Relaxed structures: Zn(0001) on TiO2(101) (rutile structure)

The metal film is strained to fit the substrate, and the learned potential PET-MAD placed it. DFT then relaxed the substrate's upper half and the film's two nearest planes, with the rest of the film rigid.

The interface (48 O, 24 Ti and 52 Zn atoms), relaxed in r2SCAN+rVV10:
124
Lattice="-5.4516 4.5833 0 -5.4516 -9.1667 0 0 0 29.8441" pbc="T T F"
O -4.374 -5.907 5.5
O -7.1 -5.551 5.5
O -4.374 -1.323 5.5
O -7.1 -0.968 5.5
O -1.648 -0.968 5.5
O -4.374 3.26 5.5
Ti -5.825 -6.633 6.308
Ti -8.551 -4.825 6.308
Ti -3.099 -4.825 6.308
Ti -5.825 -2.05 6.308
Ti -3.099 -0.242 6.308
Ti -5.825 2.534 6.308
O -10.203 -3.677 6.947
O -4.751 -3.677 6.947
O -7.477 -3.198 6.947
O -2.025 -3.198 6.947
O -4.751 0.906 6.947
O -2.025 1.386 6.947
O -5.959 -5.957 7.987
O -8.685 -5.501 7.987
O -5.959 -1.374 7.987
O -8.685 -0.917 7.987
O -3.234 -0.917 7.987
O -5.959 3.21 7.987
Ti -7.561 -7.032 8.649
Ti -10.287 -4.426 8.648
Ti -4.836 -4.426 8.648
Ti -7.561 -2.449 8.649
Ti -2.11 -2.449 8.649
Ti -4.836 0.157 8.648
O -6.348 -8.27 9.462
O -6.348 -3.686 9.462
O -9.074 -3.189 9.462
O -3.622 -3.189 9.462
O -6.348 0.897 9.462
O -3.622 1.395 9.462
O -7.539 -5.982 10.425
O -4.811 -5.468 10.439
O -7.537 -1.405 10.431
O -2.08 -1.411 10.431
O -4.813 -0.882 10.428
O -4.804 3.696 10.433
Ti -6.354 -4.714 11.206
Ti -9.075 -2.155 11.207
Ti -3.626 -2.163 11.194
Ti -6.352 -0.14 11.215
Ti -0.895 -0.139 11.198
Ti -3.616 2.428 11.208
O -5.218 -7.783 11.911
O -2.498 -3.679 11.934
O -5.228 -3.195 11.898
O -2.484 0.906 11.908
O -5.218 1.386 11.92
O -7.948 -3.668 11.953
O -3.708 -1.383 12.947
O -9.149 -5.991 12.998
O -3.719 -5.991 13.005
O -6.444 -5.496 12.964
O -6.435 -0.916 12.971
O -0.977 -0.897 12.991
Ti -5.361 -7.037 13.541
Ti -5.345 -2.457 13.542
Ti -2.62 0.149 13.538
Ti -8.072 -4.411 13.587
Ti -2.651 -4.413 13.581
Ti -5.337 2.123 13.557
O -6.846 -7.768 14.44
O -9.581 -3.686 14.448
O -4.055 -3.596 14.384
O -4.091 0.88 14.43
O -6.774 1.333 14.449
O -6.737 -3.313 14.474
Zn -7.367 -7.397 16.363
Zn -10.197 -4.001 16.36
Zn -5.894 -3.615 16.375
Zn -4.09 0.338 16.395
Zn -6.716 1.398 16.44
Zn -3.782 -2.139 16.91
Zn -6.179 -1.107 17.142
Zn -1.587 -0.715 17.099
Zn -5.332 -6.032 17.203
Zn -7.818 -5.054 17.245
Zn -3.249 -4.61 17.157
Zn -8.314 -2.511 17.167
Zn -4.538 2.764 17.158
Zn -6.173 -8.038 18.789
Zn -5.318 0.819 18.825
Zn -2.403 -2.716 19.154
Zn -6.965 -3.1 19.343
Zn -9.155 -4.477 19.441
Zn -4.521 -4.108 19.477
Zn -4.894 -1.604 19.526
Zn -2.789 -0.229 19.527
Zn -3.264 2.198 19.482
Zn -4.113 -6.602 19.552
Zn -6.593 -5.614 19.575
Zn -7.379 -0.58 19.567
Zn -5.786 3.263 19.581
Zn -7.222 -6.983 21.829
Zn -5.125 -5.573 21.829
Zn -7.641 -4.516 21.829
Zn -3.028 -4.163 21.829
Zn -10.157 -3.458 21.829
Zn -5.544 -3.105 21.829
Zn -8.06 -2.048 21.829
Zn -3.448 -1.695 21.829
Zn -5.964 -0.637 21.829
Zn -1.351 -0.285 21.829
Zn -3.867 0.773 21.829
Zn -6.383 1.831 21.829
Zn -4.286 3.241 21.829
Zn -6.243 -8.159 24.2
Zn -4.146 -6.748 24.2
Zn -6.663 -5.691 24.2
Zn -9.179 -4.633 24.2
Zn -4.566 -4.28 24.2
Zn -7.082 -3.223 24.2
Zn -2.469 -2.87 24.2
Zn -4.985 -1.813 24.2
Zn -7.501 -0.755 24.2
Zn -2.888 -0.402 24.2
Zn -5.404 0.655 24.2
Zn -3.308 2.066 24.2
Zn -5.824 3.123 24.2

The substrate's slab alone (48 O and 24 Ti atoms), relaxed in r2SCAN+rVV10:
72
Lattice="-5.4516 4.5833 0 -5.4516 -9.1667 0 0 0 29.8441" pbc="T T F"
O -4.374 -5.907 5.5
O -7.1 -5.551 5.5
O -4.374 -1.323 5.5
O -7.1 -0.968 5.5
O -1.648 -0.968 5.5
O -4.374 3.26 5.5
Ti -5.825 -6.633 6.308
Ti -8.551 -4.825 6.308
Ti -3.099 -4.825 6.308
Ti -5.825 -2.05 6.308
Ti -3.099 -0.242 6.308
Ti -5.825 2.534 6.308
O -10.203 -3.677 6.947
O -4.751 -3.677 6.947
O -7.477 -3.198 6.947
O -2.025 -3.198 6.947
O -4.751 0.906 6.947
O -2.025 1.386 6.947
O -5.959 -5.957 7.987
O -8.685 -5.501 7.987
O -5.959 -1.374 7.987
O -8.685 -0.917 7.987
O -3.234 -0.917 7.987
O -5.959 3.21 7.987
Ti -7.561 -7.032 8.649
Ti -10.287 -4.426 8.648
Ti -4.836 -4.426 8.648
Ti -7.561 -2.449 8.649
Ti -2.11 -2.449 8.649
Ti -4.836 0.157 8.648
O -6.348 -8.27 9.462
O -6.348 -3.686 9.462
O -9.074 -3.189 9.462
O -3.622 -3.189 9.462
O -6.348 0.897 9.462
O -3.622 1.395 9.462
O -7.539 -5.986 10.417
O -4.813 -5.472 10.417
O -7.539 -1.403 10.417
O -2.087 -1.403 10.417
O -4.813 -0.889 10.417
O -4.813 3.695 10.417
Ti -6.335 -4.74 11.237
Ti -9.06 -2.134 11.237
Ti -3.609 -2.134 11.237
Ti -6.335 -0.157 11.237
Ti -0.883 -0.157 11.237
Ti -3.609 2.449 11.237
O -5.208 -7.791 11.9
O -7.934 -3.667 11.9
O -2.482 -3.667 11.9
O -5.208 -3.208 11.9
O -2.482 0.917 11.9
O -5.208 1.375 11.9
O -9.143 -5.969 12.939
O -3.691 -5.969 12.939
O -6.417 -5.489 12.939
O -3.691 -1.385 12.939
O -6.417 -0.906 12.939
O -0.966 -0.906 12.939
Ti -5.341 -7.117 13.58
Ti -8.067 -4.341 13.58
Ti -2.616 -4.341 13.58
Ti -5.341 -2.533 13.58
Ti -2.616 0.242 13.58
Ti -5.341 2.05 13.58
O -6.793 -7.843 14.387
O -9.519 -3.615 14.387
O -4.068 -3.615 14.387
O -6.793 -3.26 14.387
O -4.068 0.968 14.387
O -6.793 1.324 14.387

The strained film alone (52 Zn atoms), relaxed in r2SCAN+rVV10:
52
Lattice="-5.4516 4.5833 0 -5.4516 -9.1667 0 0 0 29.8441" pbc="T T F"
Zn -4.654 -7.582 16.672
Zn -7.17 -6.524 16.672
Zn -9.686 -5.466 16.672
Zn -5.073 -5.114 16.672
Zn -7.59 -4.056 16.672
Zn -2.977 -3.703 16.672
Zn -5.493 -2.646 16.672
Zn -8.009 -1.588 16.672
Zn -3.396 -1.235 16.672
Zn -5.912 -0.178 16.672
Zn -1.299 0.175 16.672
Zn -3.815 1.233 16.672
Zn -6.331 2.29 16.672
Zn -6.163 -7.629 19.068
Zn -4.066 -6.219 19.068
Zn -6.582 -5.161 19.068
Zn -9.098 -4.103 19.068
Zn -4.485 -3.751 19.068
Zn -7.002 -2.693 19.068
Zn -2.389 -2.34 19.068
Zn -4.905 -1.283 19.068
Zn -7.421 -0.225 19.068
Zn -2.808 0.127 19.068
Zn -5.324 1.185 19.068
Zn -3.227 2.595 19.068
Zn -5.743 3.653 19.068
Zn -4.637 -7.554 21.399
Zn -7.153 -6.497 21.399
Zn -9.669 -5.439 21.399
Zn -5.057 -5.086 21.399
Zn -7.573 -4.029 21.399
Zn -2.96 -3.676 21.399
Zn -5.476 -2.618 21.399
Zn -7.992 -1.561 21.399
Zn -3.379 -1.208 21.399
Zn -5.895 -0.151 21.399
Zn -1.282 0.202 21.399
Zn -3.798 1.26 21.399
Zn -6.315 2.317 21.399
Zn -6.175 -7.672 23.769
Zn -4.078 -6.262 23.769
Zn -6.594 -5.204 23.769
Zn -9.11 -4.146 23.769
Zn -4.497 -3.794 23.769
Zn -7.013 -2.736 23.769
Zn -2.401 -2.383 23.769
Zn -4.917 -1.326 23.769
Zn -7.433 -0.268 23.769
Zn -2.82 0.085 23.769
Zn -5.336 1.142 23.769
Zn -3.239 2.552 23.769
Zn -5.755 3.61 23.769
